Relaxed structures from a DFT study of these cases:
- solid Zn(C9H16NO)2 (C9H16NO has SMILES CCCCN=C(C)C=C(C)[O-]); molecular crystal, 2 formula units per primitive cell
- gaseous Zn(C9H16NO)2 (C9H16NO has SMILES CCCCN=C(C)C=C(C)[O-]); 2 formula units per primitive cell

They can include metastable forms, forms that only their symmetry keeps from distorting, and reference structures, such as a clean host or a free molecule. Many lattices were held, and may come from another functional.

The crystal (Zn(C9H16NO)2), relaxed in rev-vdW-DF2 with the lattice free:
{"group": "P-1", "cell": {"a": 7.924, "b": 11.081, "c": 12.493, "alpha": 108.62, "beta": 96.05, "gamma": 110.62}, "sites": [["C", "2i", 0.0235, 0.3819, 0.2877], ["C", "2i", 0.1156, 0.4758, 0.2268], ["C", "2i", 0.1351, 0.4155, 0.1148], ["C", "2i", 0.1933, 0.3863, 0.9175], ["C", "2i", 0.2027, 0.1036, 0.2895], ["C", "2i", 0.2037, 0.8859, 0.5284], ["C", "2i", 0.2152, 0.4816, 0.0403], ["C", "2i", 0.2161, 0.9737, 0.9725], ["C", "2i", 0.2712, 0.3917, 0.6073], ["C", "2i", 0.3015, 0.1754, 0.6238], ["C", "2i", 0.307, 0.0142, 0.2949], ["C", "2i", 0.3665, 0.1221, 0.0335], ["C", "2i", 0.3795, 0.5456, 0.6294], ["C", "2i", 0.3881, 0.6747, 0.9907], ["C", "2i", 0.3908, 0.9851, 0.611], ["C", "2i", 0.3992, 0.33, 0.6464], ["C", "2i", 0.4654, 0.1757, 0.9488], ["C", "2i", 0.4873, 0.0773, 0.3651], ["H", "2i", 0.0139, 0.2754, 0.246], ["H", "2i", 0.062, 0.0545, 0.301], ["H", "2i", 0.0759, 0.3018, 0.0772], ["H", "2i", 0.0899, 0.8995, 0.5675], ["H", "2i", 0.1015, 0.4272, 0.3795], ["H", "2i", 0.1043, 0.971, 0.91], ["H", "2i", 0.1044, 0.2773, 0.9004], ["H", "2i", 0.1183, 0.6239, 0.7123], ["H", "2i", 0.1287, 0.4166, 0.8536], ["H", "2i", 0.1539, 0.9317, 0.0347], ["H", "2i", 0.1566, 0.3795, 0.652], ["H", "2i", 0.1848, 0.109, 0.2027], ["H", "2i", 0.1849, 0.7768, 0.5036], ["H", "2i", 0.1886, 0.9054, 0.4474], ["H", "2i", 0.1933, 0.1597, 0.6741], ["H", "2i", 0.2039, 0.3324, 0.5134], ["H", "2i", 0.2279, 0.1175, 0.5307], ["H", "2i", 0.2737, 0.9025, 0.923], ["H", "2i", 0.2742, 0.2106, 0.3551], ["H", "2i", 0.2762, 0.6707, 0.9263], ["H", "2i", 0.2931, 0.588, 0.5916], ["H", "2i", 0.3043, 0.1938, 0.077], ["H", "2i", 0.3297, 0.3929, 0.9005], ["H", "2i", 0.3612, 0.1708, 0.8794], ["H", "2i", 0.4337, 0.6101, 0.7236], ["H", "2i", 0.4536, 0.6097, 0.9403], ["H", "2i", 0.4582, 0.8099, 0.5885], ["H", "2i", 0.4677, 0.3904, 0.7403], ["H", "2i", 0.469, 0.1265, 0.1037], ["H", "2i", 0.4698, 0.8938, 0.095], ["H", "2i", 0.4874, 0.6562, 0.3993], ["H", "2i", 0.4996, 0.4405, 0.4093], ["N", "2i", 0.3069, 0.6184, 0.0737], ["N", "2i", 0.435, 0.1209, 0.6557], ["O", "2i", 0.1654, 0.6081, 0.2853], ["O", "2i", 0.214, 0.8821, 0.2312], ["Zn", "2i", 0.3236, 0.7475, 0.2306]]}

A free molecule (18 C, 32 H, 2 N, 2 O and 1 Zn atoms), relaxed in rev-vdW-DF2:
55
pbc="F F F"
H 2.504 3.526 1.066
H -4.177 -1.586 -0.414
H -0.238 4.641 2.741
H 1.544 4.508 2.879
H 0.463 3.401 3.788
H -4.11 0.843 -2.783
H -4.926 1.589 -1.402
H -5.246 -0.131 -1.797
H 3.668 1.224 -1.127
H 3.815 2.9 -0.532
H 3.001 2.556 -2.079
H -2.645 -2.8 2.364
H -1.941 -3.612 0.96
H -3.67 -3.179 0.954
H -0.686 -2.613 -5.059
H -1.743 -1.333 -4.417
H -1.265 -2.69 -3.377
H 3.33 0.206 3.192
H 3.892 -0.953 1.969
H 4.087 -1.324 3.699
H 2.063 -0.285 -1.774
H 1.564 1.072 -2.799
H -0.162 -2.624 1.687
H -0.724 -1.507 2.945
H 0.662 -0.558 -4.511
H 1.146 -1.914 -3.487
H 1.593 -1.47 3.968
H 2.145 -2.611 2.737
H -0.817 0.311 -2.66
H -0.331 -1.051 -1.642
H 0.982 0.181 2.182
H 1.533 -0.949 0.936
O -0.519 2.26 1.617
O -2.395 1.193 -0.791
C 1.667 2.867 0.834
C -3.304 -0.959 -0.235
C 0.567 2.957 1.693
C -3.31 0.285 -0.875
C 1.836 2.054 -0.322
C -2.337 -1.502 0.657
N 0.927 1.203 -0.777
N -1.193 -0.908 0.97
C 0.605 3.941 2.838
C -4.477 0.651 -1.762
C 3.154 2.195 -1.049
C -2.673 -2.846 1.264
C -0.909 -2.01 -4.167
C 3.413 -0.867 2.959
C 1.223 0.413 -1.976
C -0.287 -1.55 1.926
C 0.312 -1.22 -3.698
C 2.038 -1.534 2.958
C 0.016 -0.384 -2.454
C 1.089 -0.893 1.947
Zn -0.754 0.887 0.234

A free molecule (18 C, 32 H, 2 N, 2 O and 1 Zn atoms), relaxed in rev-vdW-DF2:
55
pbc="F F F"
H -0.253 -3.876 2.461
H 2.425 2.532 -2.501
H 3.143 -3.975 2.364
H 1.754 -4.272 3.458
H 2.76 -2.798 3.627
H 1.767 -0.183 -4.414
H 3.448 -0.402 -3.909
H 2.852 1.24 -4.319
H -3.039 -2.375 1.214
H -2.315 -3.888 1.825
H -2.533 -3.628 0.075
H 2.451 4.096 -1.037
H 2.934 3.632 0.611
H 1.24 4.026 0.268
H -2.838 1.958 -4.224
H -1.326 1.034 -4.385
H -1.432 2.356 -3.205
H -2.38 0.914 3.767
H -2.274 -0.372 2.548
H -3.334 1.035 2.271
H -2.548 -0.578 -0.109
H -2.268 -1.899 -1.256
H 1.249 2.741 1.945
H 2.279 1.355 2.357
H -3.045 -0.277 -3.076
H -3.174 1.044 -1.909
H -1.299 2.534 2.154
H -1.23 1.271 0.92
H -0.598 -0.544 -2.48
H -0.755 0.773 -1.312
H 0.228 1.223 3.625
H 0.243 -0.112 2.47
O 2.069 -1.815 1.276
O 1.89 -0.674 -1.807
C 0.094 -3.069 1.816
C 2.137 1.716 -1.839
C 1.449 -2.739 1.934
C 2.175 0.437 -2.404
C -0.889 -2.52 0.945
C 1.876 2.088 -0.488
N -0.666 -1.531 0.09
N 1.447 1.245 0.437
C 2.311 -3.502 2.91
C 2.589 0.284 -3.848
C -2.267 -3.138 1.027
C 2.139 3.54 -0.145
C -1.996 1.527 -3.663
C -2.363 0.719 2.683
C -1.771 -1.051 -0.746
C 1.344 1.648 1.842
C -2.472 0.539 -2.598
C -1.198 1.442 2.01
C -1.311 -0.05 -1.798
C 0.159 0.988 2.548
Zn 1.124 -0.668 -0.003
